Relaxed structures: In0.125Ga0.875As0.6875P0.3125/In0.5Al0.3125Ga0.1875P on GaAs(001)

Each layer is strained to the substrate's lattice, and an alloy is one quasirandom cell.

A superlattice of the two layers (Al9As18Ga26In13P30), relaxed in r2SCAN:
96
Lattice="7.9917 0 0 0 7.9917 0 0 0 33.9034" pbc="T T T"
Ga 0.011 4.016 0.643
In 0 7.971 0.623
Ga 3.986 3.999 0.706
Ga 3.989 7.986 0.675
As 1.979 4.015 2.113
As 6.012 3.992 2.1
As 5.918 0.012 2.169
As 2.069 7.978 2.159
Ga 1.96 2.003 3.525
Ga 5.984 5.983 3.54
Ga 6.025 2.017 3.576
Ga 2.004 5.994 3.551
P 0.026 1.993 4.911
As 3.963 2.007 4.934
As 0.002 6.007 4.952
As 3.991 5.996 4.968
Ga 0.015 0.066 6.33
Ga 0.06 3.939 6.293
Ga 3.93 3.989 6.34
Ga 3.975 0.02 6.376
P 6.005 0.095 7.641
As 5.993 3.912 7.625
P 1.98 0.001 7.723
P 1.994 3.997 7.708
Ga 2.005 2.007 9.039
Ga 5.979 1.969 9.067
Ga 1.965 5.984 9.076
In 6.022 6.028 9.114
As 0.003 2.075 10.436
As 3.985 1.983 10.503
P 0.108 5.911 10.526
As 3.892 6.018 10.604
Ga 0.024 4.015 11.924
Ga 3.982 3.97 11.946
Ga 3.962 0.038 12.011
In 0.027 7.974 11.962
As 5.995 3.996 13.348
As 2.005 3.966 13.381
As 2.071 0.037 13.529
As 5.916 0.012 13.476
Ga 2.032 5.957 14.806
Ga 5.954 5.964 14.82
Ga 1.978 2.045 14.91
Ga 6.013 2.04 14.858
P 7.98 2.095 16.214
As 0.009 5.901 16.163
As 4.009 2.017 16.312
As 3.979 5.972 16.28
In 0.016 0.019 17.68
Al 0.011 3.976 17.655
Al 3.986 4.008 17.722
Al 3.983 7.975 17.701
P 1.986 3.979 19.037
P 6.007 4.072 18.972
P 2.105 0.007 19.145
P 5.89 7.905 19.079
Al 2.028 2.024 20.44
Ga 2.019 5.958 20.407
Ga 5.971 5.956 20.412
In 5.956 2.026 20.48
P 0.002 5.987 21.682
P 0.118 1.992 21.807
P 3.991 5.88 21.777
P 3.866 2.104 21.921
In 0.042 4.031 23.287
Al 3.962 4.035 23.28
In 0.044 7.944 23.285
In 3.96 7.944 23.279
P 5.886 4.001 24.642
P 5.997 0.001 24.758
P 2.115 4.107 24.764
P 2.003 7.88 24.879
In 2.035 2.029 26.241
In 5.956 2.036 26.24
Ga 2.037 5.958 26.24
In 5.962 5.961 26.24
P 0.113 5.875 27.611
P 0.001 2.111 27.734
P 3.887 5.995 27.723
P 3.995 1.985 27.847
Al 0.044 4.034 29.09
Al 3.964 4.027 29.068
In 0.043 7.949 29.077
Al 3.958 7.948 29.11
P 5.98 4.117 30.324
P 5.902 7.868 30.449
P 2.027 3.995 30.46
P 2.095 7.985 30.582
Al 2.035 2.032 31.845
In 5.956 2.036 31.783
Ga 5.952 5.948 31.824
Ga 2.038 5.951 31.85
P 7.982 5.89 33.094
P 0.084 2.104 33.163
P 4.003 5.969 33.239
P 3.913 2.014 33.292
